Relaxed crystal structures

Cd2InTaN4 (I-4), relaxed in HSE06:
{"group": "I-4", "cell": {"a": 5.028, "c": 9.684}, "sites": [["Cd", "2a", 0, 0, 0], ["Cd", "2c", 0, 0.5, 0.25], ["Ta", "2b", 0, 0, 0.5], ["In", "2d", 0, 0.5, 0.75], ["N", "8g", 0.2883, 0.2667, 0.117]]}

CdInPS (R3m), relaxed in HSE06:
{"group": "R3m", "cell": {"a": 4.164, "c": 20.466}, "sites": [["Cd", "3a", 0, 0, 0], ["P", "3a", 0, 0, 0.1244], ["In", "3a", 0, 0, 0.4967], ["S", "3a", 0, 0, 0.6206]]}

CdInPS (R3m), no spin, relaxed in HSE06:
{"group": "R3m", "cell": {"a": 4.165, "c": 40.952}, "sites": [["Cd", "3a", 0, 0, 0], ["S", "3a", 0, 0, 0.0609], ["In", "3a", 0, 0, 0.2489], ["S", "3a", 0, 0, 0.3109], ["In", "3a", 0, 0, 0.4993], ["P", "3a", 0, 0, 0.5629], ["Cd", "3a", 0, 0, 0.7506], ["P", "3a", 0, 0, 0.8128]]}

CdSnP2 (P-4m2), relaxed in HSE06:
{"group": "P-4m2", "cell": {"a": 4.113, "c": 6.012}, "sites": [["Cd", "1a", 0, 0, 0], ["Sn", "1c", 0.5, 0.5, 0.5], ["P", "2g", 0, 0.5, 0.2535]]}

CdInPS (P3m1), relaxed in HSE06:
{"group": "P3m1", "cell": {"a": 4.167, "c": 6.819}, "sites": [["Cd", "1b", "1/3", "2/3", 0], ["P", "1b", "1/3", "2/3", 0.3739], ["In", "1c", "2/3", "1/3", 0.4904], ["S", "1c", "2/3", "1/3", 0.8627]]}

CdInPS (Pmn21), relaxed in HSE06:
{"group": "Pmn2_1", "cell": {"a": 4.162, "b": 8.335, "c": 5.906}, "sites": [["Cd", "2a", 0, 0.1323, 0], ["In", "2a", 0, 0.6171, -0.0076], ["S", "2a", 0, 0.874, 0.7592], ["P", "2a", 0, 0.373, 0.7363]]}

CdInPS (P3m1), relaxed in HSE06:
{"group": "P3m1", "cell": {"a": 4.06, "c": 6.632}, "sites": [["Cd", "1a", 0, 0, 0], ["P", "1b", "1/3", "2/3", 0.3083], ["In", "1c", "2/3", "1/3", 0.4612], ["S", "1c", "2/3", "1/3", 0.8399]]}
